Relaxed crystal structures

CaSnCl6 (R-3), relaxed in r2SCAN:
{"group": "R-3", "cell": {"a": 6.432, "c": 17.834}, "sites": [["Sn", "3a", 0, 0, 0], ["Ca", "3b", 0, 0, 0.5], ["Cl", "18f", 0.3196, 1.0144, 0.0788]]}

LiAlCl4 (I-4), relaxed in r2SCAN:
{"group": "I-4", "cell": {"a": 5.646, "c": 10.114}, "sites": [["Al", "2a", 0, 0, 0], ["Li", "2c", 0, 0.5, 0.25], ["Cl", "8g", 0.2192, 0.2239, 0.121]]}

Tl2SnCl6 (Fm-3m), relaxed in r2SCAN:
{"group": "Fm-3m", "cell": {"a": 10.022}, "sites": [["Sn", "4a", 0, 0, 0], ["Tl", "8c", 0.25, 0.25, 0.25], ["Cl", "24e", 0.2439, 0, 0]]}

HgCl (I4/mmm), relaxed in r2SCAN:
{"group": "I4/mmm", "cell": {"a": 4.526, "c": 11.025}, "sites": [["Hg", "4e", 0, 0, 0.1162], ["Cl", "4e", 0, 0, 0.3376]]}

Cs2SnI4Cl2 (I4/mmm), relaxed in r2SCAN:
{"group": "I4/mmm", "cell": {"a": 8.217, "c": 11.244}, "sites": [["Sn", "2a", 0, 0, 0], ["Cs", "4d", 0, 0.5, 0.25], ["I", "8h", 0.2468, 0.2468, 0], ["Cl", "4e", 0, 0, 0.2209]]}

CsI2Cl (R3m), relaxed in r2SCAN:
{"group": "R3m", "cell": {"a": 6.769, "c": 13.103}, "sites": [["Cs", "3a", 0, 0, 0], ["Cl", "3a", 0, 0, 0.2714], ["I", "3a", 0, 0, 0.4726], ["I", "3a", 0, 0, 0.6908]]}

Cs2SnI4Cl2 (C2/m), relaxed in r2SCAN:
{"group": "C2/m", "cell": {"a": 11.054, "b": 11.81, "c": 8.013, "beta": 133.33}, "sites": [["Cs", "4g", 0, 0.2226, 0], ["Sn", "2c", 0, 0, 0.5], ["I", "4h", 0, 0.2434, 0.5], ["I", "4i", 0.279, 0, 0.9868], ["Cl", "4i", 0.1911, 0, 0.4364]]}

Cs2PtI4Cl2 (C2/m), relaxed in r2SCAN:
{"group": "C2/m", "cell": {"a": 11.317, "b": 11.281, "c": 7.956, "beta": 135.05}, "sites": [["Cs", "4g", 0, 0.2363, 0], ["Pt", "2c", 0, 0, 0.5], ["I", "4h", 0, 0.239, 0.5], ["I", "4i", 0.2544, 0, 0.9786], ["Cl", "4i", 0.1933, 0, 0.4716]]}

Cs2TeI4Cl2 (C2/m), relaxed in r2SCAN:
{"group": "C2/m", "cell": {"a": 11.027, "b": 11.909, "c": 8.051, "beta": 132.98}, "sites": [["Cs", "4g", 0, 0.2211, 0], ["Te", "2c", 0, 0, 0.5], ["I", "4h", 0, 0.2489, 0.5], ["I", "4i", 0.2873, 0, 0.9975], ["Cl", "4i", 0.1935, 0, 0.4282]]}

Cs2PtI4Cl2 (P42/mnm), relaxed in r2SCAN:
{"group": "P4_2/mnm", "cell": {"a": 7.989, "c": 11.207}, "sites": [["Pt", "2a", 0, 0, 0], ["Cs", "4d", 0, 0.5, 0.25], ["I", "4e", 0, 0, 0.2406], ["Cl", "4f", 0.2083, 0.2083, 0], ["I", "4g", 0.2385, 0.7615, 0]]}

Cs2PtI4Cl2 (C2/m), relaxed in r2SCAN:
{"group": "C2/m", "cell": {"a": 13.839, "b": 7.809, "c": 7.036, "beta": 70.09}, "sites": [["Pt", "2a", 0, 0, 0], ["Cs", "4i", 0.3575, 0, 0.7937], ["Cl", "4i", 0.1157, 0, 0.179], ["I", "8j", 0.8853, 0.2409, 0.2525]]}
